Relaxed point defects in Ag2PdCl4 (P4/ncc)

Each is one defect in a periodic cell, named by the atoms that it adds and removes. Nearby atoms may have rearranged, and its site needn't be the most stable one. Unless it was free, the lattice is the bulk crystal's, which may come from another functional.

S in place of one Cl atom (Ag16Cl31Pd8S, charge -1), loosely relaxed in r2SCAN:
56
Lattice="0 9.5557 -7.2134 9.5557 0 -7.2134 -9.5557 0 -7.2134" pbc="T T T"
Cl -0.11 7.858 -18.603
Cl -2.915 9.505 -18.566
Ag 0.688 8.806 -16.257
Ag -0.558 3.984 -16.096
Cl -4.618 7.7 -14.975
Cl -1.812 9.404 -14.993
Cl -2.934 4.904 -14.876
Pd -2.363 7.154 -14.9
Cl 4.853 7.676 -14.917
Cl 7.644 9.357 -14.883
Cl -0.112 6.617 -14.838
S 0.17 2.792 -14.052
Pd 2.398 2.288 -14.017
Cl 2.953 4.58 -13.99
Ag -0.825 1.044 -12.624
Ag -4.158 4.216 -12.616
Ag 5.354 4.197 -12.611
Ag 0.375 4.792 -12.64
Ag 4.173 8.942 -12.646
Ag -5.343 9.007 -12.649
Cl -4.655 6.677 -11.322
Cl 4.965 6.659 -11.292
Pd 7.216 7.246 -11.251
Cl -2.915 9.48 -11.283
Cl -1.886 4.963 -11.197
Pd -2.397 7.227 -11.187
Cl -0.124 7.711 -11.168
Cl 7.777 4.992 -11.141
Pd -7.154 2.414 -10.468
Cl -4.906 2.985 -10.358
Cl -7.726 4.67 -10.426
Cl 2.974 0.166 -10.299
Pd 2.414 2.422 -10.346
Cl 4.679 2.977 -10.332
Cl 1.86 4.678 -10.34
Cl 0.178 1.844 -10.193
Ag -4.216 0.614 -9.017
Ag 5.392 0.62 -8.999
Ag -0.581 4.173 -8.96
Ag -5.459 5.398 -9.036
Ag 4.162 5.403 -9.014
Ag 0.469 9.247 -8.931
Cl -2.973 4.843 -7.669
Cl -0.179 6.587 -7.701
Pd -2.444 7.109 -7.675
Cl 1.867 0.152 -6.762
Pd 2.399 2.412 -6.759
Cl -7.663 0.02 -6.745
Cl -4.786 1.793 -6.72
Cl 4.659 1.865 -6.736
Cl 0.145 2.939 -6.696
Cl 2.936 4.67 -6.727
Ag -0.562 0.367 -5.509
Ag 0.543 5.439 -5.432
Cl 0.155 1.834 -3.344
Cl 2.966 0.163 -3.188

S in place of one Cl atom (Ag16Cl31Pd8S, charge +1, atomic moments summing to 1.7 μB), loosely relaxed in r2SCAN:
56
Lattice="0 9.5557 -7.2134 9.5557 0 -7.2134 -9.5557 0 -7.2134" pbc="T T T"
Cl -0.102 7.794 -18.516
Cl -2.907 9.439 -18.536
Ag 0.689 8.895 -16.249
Ag -0.575 3.993 -16.089
Cl -1.824 9.377 -14.955
Cl -0.106 6.593 -14.923
Pd -2.359 7.12 -14.864
Cl -4.616 7.656 -14.912
Cl 4.93 7.768 -14.899
Cl 7.742 9.469 -14.884
Cl -2.886 4.861 -14.835
Pd 2.329 2.4 -14.027
S 0.179 2.978 -13.924
Cl 2.914 4.672 -13.948
Ag -0.771 0.941 -12.696
Ag 0.365 5.156 -12.683
Ag -5.37 8.974 -12.673
Ag -4.274 4.197 -12.627
Ag 5.398 4.203 -12.625
Ag 4.144 8.937 -12.595
Cl -0.085 7.602 -11.37
Cl 4.977 6.615 -11.285
Cl -4.631 6.652 -11.288
Pd -2.366 7.138 -11.252
Cl -2.851 9.404 -11.299
Cl -1.883 4.867 -11.238
Pd 7.225 7.192 -11.187
Cl 7.796 4.932 -11.117
Cl 2.948 0.185 -10.401
Cl 0.128 1.872 -10.4
Pd -7.157 2.401 -10.368
Pd 2.384 2.433 -10.442
Cl -4.909 2.965 -10.351
Cl 4.633 2.998 -10.369
Cl 1.816 4.681 -10.398
Cl -7.719 4.65 -10.33
Ag 5.371 0.604 -9.075
Ag 0.62 8.834 -9.091
Ag -4.173 0.597 -8.994
Ag -5.424 5.445 -8.992
Ag 4.145 5.4 -9.019
Ag -0.553 4.17 -8.944
Cl -0.132 6.62 -7.672
Cl -2.944 4.96 -7.641
Pd -2.377 7.207 -7.597
Cl -7.77 0.131 -6.786
Cl 1.831 0.104 -6.758
Cl 4.628 1.832 -6.792
Pd 2.371 2.364 -6.801
Cl 2.896 4.625 -6.767
Cl -4.911 1.824 -6.74
Cl 0.113 2.902 -6.712
Ag -0.596 0.55 -5.435
Ag 0.582 5.421 -5.373
Cl 2.961 0.149 -3.12
Cl 0.144 1.836 -3.108

S in place of one Cl atom (Ag16Cl31Pd8S, atomic moments summing to 0.9 μB), loosely relaxed in r2SCAN:
56
Lattice="0 9.5557 -7.2134 9.5557 0 -7.2134 -9.5557 0 -7.2134" pbc="T T T"
Cl -0.139 7.875 -18.524
Cl -2.962 9.472 -18.512
Ag 0.609 8.939 -16.235
Ag -0.494 4.045 -16.097
Cl -4.593 7.638 -14.934
Cl 4.888 7.714 -14.869
Cl -1.81 9.359 -14.917
Cl -2.873 4.845 -14.838
Cl -0.087 6.576 -14.823
Pd -2.339 7.102 -14.843
Cl 7.678 9.433 -14.813
Pd 2.426 2.291 -14.092
S 0.22 2.734 -14.106
Cl -7.606 9.548 -14.056
Cl 2.94 4.561 -14.016
Ag -0.525 0.78 -12.687
Ag 0.23 4.757 -12.702
Ag 5.337 4.197 -12.619
Ag -4.224 4.29 -12.619
Ag 4.179 8.949 -12.595
Ag -5.269 9.009 -12.646
Cl 4.958 6.611 -11.273
Cl -4.664 6.712 -11.252
Cl -1.91 4.969 -11.158
Pd 7.194 7.23 -11.186
Cl -2.894 9.495 -11.185
Cl 7.797 4.983 -11.11
Pd -2.401 7.239 -11.137
Cl -0.135 7.715 -11.148
Pd -7.183 2.456 -10.457
Pd 2.362 2.462 -10.455
Cl 1.805 4.722 -10.465
Cl 2.918 0.216 -10.386
Cl 0.108 1.901 -10.439
Cl -4.934 3.009 -10.367
Cl 4.616 3.008 -10.364
Cl -7.735 4.712 -10.403
Ag -4.23 0.555 -9.04
Ag 5.307 0.6 -8.987
Ag -0.473 4.325 -8.969
Ag -5.385 5.4 -8.979
Ag 4.132 5.38 -9.02
Ag 0.479 9.157 -9.005
Cl -2.932 4.915 -7.58
Cl -0.149 6.647 -7.584
Pd -2.409 7.174 -7.56
Cl 1.868 0.105 -6.784
Cl -4.783 1.772 -6.756
Pd 2.391 2.371 -6.82
Cl 0.128 2.875 -6.839
Cl 2.912 4.628 -6.782
Cl 4.648 1.853 -6.735
Ag -0.527 0.412 -5.458
Ag 0.488 5.301 -5.417
Cl 0.109 1.908 -3.293
Cl 2.915 0.205 -3.192
